Relaxed surfaces of SrBa2Li6Te6 (R-3)

Miller indices refer to the conventional cell with roughly a = 8.2 Å, c = 23.4 Å. A slab's termination, or an adsorbate's site, needn't be the most stable one. Unless it was free, the lattice is the bulk crystal's, which may come from another functional.

A (2-1-13) slab (6 Ba, 18 Li, 3 Sr and 18 Te atoms), relaxed in r2SCAN+rVV10:
45
Lattice="9.1469 0 0 3.6448 13.6655 0 0 0 25.1647" pbc="T T F"
Li 1.787 1.948 8.303
Li 4.246 11.116 8.334
Li 3.025 6.481 8.407
Te 3.731 3.824 8.715
Te 4.911 8.46 8.668
Te 6.215 13.033 8.697
Ba 6.698 5.523 8.923
Ba 7.933 10.089 8.912
Sr 5.45 0.99 9.104
Te 8.412 2.568 9.165
Te 10.888 11.815 9.167
Te 9.698 7.158 9.301
Li 1.289 4.491 10.045
Li 2.509 9.112 10.024
Li 3.749 13.658 10.009
Li 4.153 3.801 11.532
Li 5.354 8.32 11.493
Li 6.604 12.859 11.512
Te 4.902 1.139 12.314
Te 6.186 5.719 12.3
Te 7.374 10.176 12.286
Ba 7.933 2.769 12.585
Sr 9.147 7.319 12.582
Ba 10.36 11.869 12.58
Te 1.773 4.462 12.879
Te 2.961 8.918 12.865
Te 4.245 13.499 12.851
Li 4.994 10.836 13.633
Li 2.543 1.779 13.652
Li 3.793 6.318 13.671
Li 6.637 5.526 15.141
Li 7.858 10.146 15.12
Li 5.398 0.98 15.155
Te 8.596 7.48 15.863
Te 7.405 2.822 15.998
Te 9.882 12.07 15.999
Sr 3.697 13.647 16.061
Ba 2.449 9.114 16.242
Ba 1.214 4.549 16.253
Te 5.416 10.813 16.449
Te 2.932 1.605 16.468
Te 4.235 6.178 16.497
Li 4.901 3.522 16.831
Li 6.122 8.157 16.757
Li 7.36 12.69 16.862

A (0001) slab (4 Ba, 12 Li, 2 Sr and 12 Te atoms), relaxed in r2SCAN+rVV10:
30
Lattice="8.1656 0 0 -4.0828 7.0716 0 0 0 29.5841" pbc="T T F"
Li 5.425 0 8.083
Li 1.37 2.373 8.083
Li -2.713 4.698 8.083
Te -1.331 2.309 8.758
Te 2.749 4.764 8.758
Te -1.418 7.07 8.758
Sr 0 0 10.867
Ba 4.083 2.357 10.873
Ba 0 4.714 10.878
Te 5.511 0.007 12.944
Te 1.334 2.296 12.944
Te 5.404 4.769 12.944
Li -1.361 2.385 13.845
Li 2.698 4.7 13.845
Li -1.337 7.058 13.845
Li 5.468 0.014 15.74
Li 1.361 2.329 15.74
Li 5.419 4.728 15.74
Te -1.334 2.419 16.64
Te 2.655 4.707 16.64
Te -1.321 7.017 16.64
Ba 0 0 18.706
Ba 4.083 2.357 18.711
Sr 0 4.714 18.717
Te 1.331 2.406 20.826
Te -2.665 4.716 20.826
Te 1.334 7.022 20.826
Li 2.713 0.016 21.501
Li 6.795 2.341 21.501
Li 2.74 4.714 21.501

A (2-1-16) slab (8 Ba, 24 Li, 4 Sr and 24 Te atoms), relaxed in r2SCAN+rVV10:
60
Lattice="12.2614 0 0 -5.4379 13.056 0 0 0 25.4393" pbc="T T F"
Te 1.299 3.019 7.969
Te -0.456 7.468 8.017
Te -2.383 11.854 7.969
Li 1.7 5.771 8.329
Li -0.152 10.195 8.331
Li 3.526 1.469 8.366
Ba -1.795 4.351 8.418
Ba -3.611 8.714 8.404
Sr 0.037 0.02 8.635
Te 9.197 1.221 9.03
Te 7.294 5.597 8.997
Te 5.544 10.024 8.996
Li 5.191 7.317 9.124
Li 3.374 11.611 9.086
Li 7.058 2.904 9.202
Te 3.115 6.464 10.677
Te 1.332 10.725 10.676
Te 5.012 2.074 10.795
Li 3.737 9.241 11.023
Li 7.388 0.486 11.075
Li 5.535 4.873 11.06
Ba 1.812 3.312 11.33
Sr -0.022 7.653 11.279
Ba -1.82 12.005 11.332
Li 8.531 6.092 11.529
Li 6.764 10.457 11.531
Li 10.347 1.791 11.569
Te -1.327 4.609 11.838
Te -3.108 8.857 11.825
Te 0.452 0.197 11.889
Te 8.546 1.068 13.614
Te 6.765 5.317 13.601
Te 4.986 9.729 13.55
Li 9.169 3.834 13.91
Li 7.352 8.134 13.87
Li 5.498 12.524 13.908
Ba 3.626 6.614 14.109
Ba 1.82 10.976 14.107
Sr 5.46 2.273 14.16
Li 1.701 0.685 14.416
Li -0.097 5.053 14.38
Li -1.95 9.439 14.364
Te 0.426 7.851 14.644
Te 2.322 3.462 14.763
Te -1.332 12.257 14.763
Li -1.62 7.021 16.238
Li 0.247 2.609 16.315
Te 10.405 4.328 16.442
Te 8.502 8.705 16.409
Li -3.374 11.37 16.354
Te 6.717 12.957 16.443
Sr 5.401 9.906 16.805
Ba 9.049 1.211 17.035
Ba 7.233 5.575 17.022
Li 3.738 4.154 17.11
Li 1.912 8.457 17.073
Li 0.152 12.786 17.108
Te 5.894 2.458 17.422
Te 4.139 6.907 17.471
Te 2.383 11.128 17.47

A (10-10) slab (10 Ba, 30 Li, 5 Sr and 30 Te atoms), relaxed in r2SCAN+rVV10:
75
Lattice="8.1656 0 0 0 23.515 0 0 0 25.3507" pbc="T T F"
Te 5.456 2.121 7.937
Te 5.588 9.891 7.948
Ba 0.023 15.66 7.945
Te 2.671 21.401 7.945
Ba 8.154 0.008 7.952
Te 2.537 5.782 7.964
Te 2.756 13.638 8.01
Te 5.489 17.71 8.037
Li 5.145 4.795 8.229
Sr 8.153 7.846 8.17
Li 2.911 3.117 8.337
Li 3.008 10.936 8.263
Li 5.253 12.57 8.294
Li 2.978 18.738 8.294
Li 5.203 20.389 8.368
Ba 4.077 0.001 10.248
Ba 4.065 7.842 10.239
Te 1.291 2.041 10.346
Li 6.751 2.941 10.269
Li 1.353 4.891 10.329
Te 6.804 5.766 10.266
Te 1.331 9.937 10.264
Li 6.769 10.788 10.311
Li 1.407 12.766 10.277
Te 6.801 13.632 10.292
Sr 4.106 15.672 10.256
Te 1.4 17.697 10.283
Li 6.816 18.603 10.311
Li 1.403 20.558 10.285
Te 6.868 21.471 10.336
Te 2.76 13.613 12.633
Te 5.422 17.753 12.636
Sr 0 0 12.675
Te 5.501 2.066 12.673
Li 2.763 2.967 12.689
Li 5.422 4.857 12.685
Te 2.743 5.762 12.715
Ba 8.158 7.842 12.68
Te 5.405 9.902 12.718
Li 2.744 10.827 12.671
Li 5.421 12.688 12.679
Ba 0.007 15.673 12.671
Li 2.744 18.658 12.666
Li 5.403 20.548 12.662
Te 2.664 21.449 12.678
Te 1.297 2.044 15.015
Li 1.35 4.912 15.04
Li 1.396 12.727 15.04
Li 6.813 18.624 15.021
Te 6.874 21.474 15.005
Ba 4.089 -0.001 15.103
Li 6.763 2.957 15.066
Te 6.766 5.818 15.068
Sr 4.06 7.843 15.095
Te 1.364 9.883 15.059
Li 6.758 10.749 15.074
Te 6.835 13.578 15.087
Ba 4.1 15.673 15.111
Te 1.361 17.749 15.085
Li 1.414 20.574 15.082
Li 2.962 3.126 16.983
Li 5.255 20.398 17.013
Li 5.188 4.777 17.056
Li 2.912 10.945 17.057
Li 5.157 12.579 17.088
Li 3.021 18.72 17.122
Sr 0.012 15.669 17.181
Te 2.677 5.805 17.314
Te 5.41 9.877 17.341
Te 5.494 2.114 17.406
Ba 8.143 7.855 17.405
Te 2.577 13.624 17.403
Te 5.629 17.733 17.386
Te 2.71 21.394 17.414
Ba 0.012 23.507 17.399

A (3-2-18) slab (12 Ba, 36 Li, 6 Sr and 36 Te atoms), relaxed in r2SCAN+rVV10:
90
Lattice="12.2614 0 0 1.3855 18.6669 0 0 0 27.1753" pbc="T T F"
Ba 8.532 1.462 7.974
Te 9.856 4.694 7.951
Te 8.731 17.11 7.962
Li 12.421 4.365 8.404
Li 6.552 18.572 8.395
Te 8.08 8.813 8.609
Te 5.553 2.692 8.746
Sr 6.816 5.78 8.818
Li 10.285 7.273 8.798
Ba 4.995 10.054 9.25
Li 3.475 4.211 9.297
Li 8.52 11.487 9.345
Te 6.336 13.126 9.313
Te 3.679 6.859 9.371
Li 7.119 15.776 9.671
Li 1.585 8.544 9.817
Te 4.408 17.599 9.841
Ba 3.247 14.378 9.853
Te 1.843 11.22 9.998
Li 12.003 12.921 10.345
Li 9.953 17.03 10.39
Te 1.296 3.097 10.49
Li 3.735 1.51 10.588
Te 12.406 15.589 10.677
Sr 1.415 18.576 10.818
Te 11.811 7.444 11.234
Te 9.218 1.082 11.322
Li 6.762 2.729 11.299
Ba 10.375 4.279 11.386
Li 1.909 5.868 11.355
Te 9.945 11.82 11.784
Li 12.345 10.204 11.925
Te 7.235 5.45 12.049
Li 4.874 7.075 11.987
Ba 8.617 8.614 11.984
Te 8.165 16.005 12.43
Sr 6.817 12.918 12.536
Li 10.573 14.571 12.516
Li 3.089 11.321 12.565
Te 5.485 9.806 12.675
Li 7.365 0.047 13.161
Te 4.969 1.7 13.164
Li 1.339 15.615 13.221
Ba 5.042 17.182 13.176
Te 3.728 14.011 13.276
Te 3.096 6.038 13.9
Li 10.334 1.336 14.015
Ba 1.782 2.867 14
Li 5.484 4.435 13.954
Te 1.854 18.349 14.011
Te 1.338 10.243 14.501
Sr 12.268 7.131 14.639
Li 3.735 8.728 14.61
Te 10.92 4.044 14.745
Li 8.512 5.478 14.66
Te 11.849 14.6 15.126
Li 6.74 9.845 15.25
Ba 10.468 11.435 15.191
Li 1.95 12.974 15.188
Te 9.139 8.229 15.392
Li 4.914 14.181 15.82
Ba 8.71 15.77 15.789
Te 8.481 0.3 15.853
Te 7.274 12.606 15.942
Li 12.323 17.32 15.876
Sr 5.408 1.473 16.358
Te 6.679 4.46 16.499
Li 3.088 18.539 16.588
Te 5.527 16.952 16.685
Li 9.132 3.02 16.786
Li 7.081 7.128 16.831
Te 4.98 8.83 17.178
Te 2.416 2.451 17.335
Ba 3.576 5.672 17.322
Li 5.238 11.505 17.358
Li 11.965 4.273 17.504
Li 10.565 8.562 17.831
Te 3.145 13.19 17.805
Te 12.749 6.923 17.862
Ba 1.828 9.996 17.925
Li 3.348 15.838 17.879
Li 8.8 12.776 18.377
Sr 12.269 14.269 18.357
Te 13.532 17.357 18.429
Te 11.005 11.237 18.566
Li 0.271 1.478 18.78
Li 6.664 15.684 18.772
Te 10.354 2.939 19.214
Te 9.228 15.355 19.224
Ba 10.553 18.588 19.202

A (10-14) slab (6 Ba, 18 Li, 3 Sr and 18 Te atoms), relaxed in r2SCAN+rVV10:
45
Lattice="8.1656 0 0 0 12.2614 0 0 0 29.3274" pbc="T T F"
Li 6.318 0.698 8.161
Te 6.921 3.214 8.647
Ba 0.158 6.315 8.637
Te 1.529 9.385 8.579
Li 2.669 11.664 9.512
Li 1.162 2.968 9.813
Te 5.349 11.298 10.004
Te 2.792 5.113 10.257
Sr 3.98 8.192 10.316
Li 5.474 4.402 10.75
Li 6.785 1.527 10.903
Ba 8.133 10.003 11.542
Te 1.348 0.928 11.592
Te 6.746 6.852 11.622
Li 2.79 3.338 12.416
Li 1.359 6.28 12.411
Te 5.513 2.712 13.077
Ba 4.096 11.84 13.17
Te 2.712 8.669 13.278
Li 6.794 5.097 13.842
Li 5.454 8.144 13.922
Te 1.308 4.493 14.569
Sr 0 1.386 14.664
Te 6.857 10.539 14.759
Li 2.712 6.888 15.405
Li 1.372 9.935 15.485
Te 5.454 6.364 16.049
Ba 4.07 3.193 16.157
Te 2.653 0.059 16.25
Li 6.807 8.753 16.916
Li 5.376 11.695 16.911
Te 6.817 1.843 17.735
Te 1.42 8.18 17.705
Ba 0.032 5.03 17.785
Li 1.381 1.244 18.424
Li 2.692 10.631 18.578
Sr 4.186 6.841 19.011
Te 5.373 9.92 19.07
Te 2.817 3.735 19.324
Li 7.004 12.064 19.515
Li 5.496 3.368 19.815
Te 6.637 5.647 20.748
Ba 8.007 8.717 20.691
Te 1.244 11.818 20.68
Li 1.848 2.073 21.167
